Relaxed crystal structures

CSe2 (Cmce), no spin, relaxed in r2SCAN+rVV10:
{"group": "Cmce", "cell": {"a": 6.57, "b": 5.812, "c": 8.881}, "sites": [["C", "4a", 0, 0, 0], ["Se", "8f", 0, 0.2184, 0.1263]]}
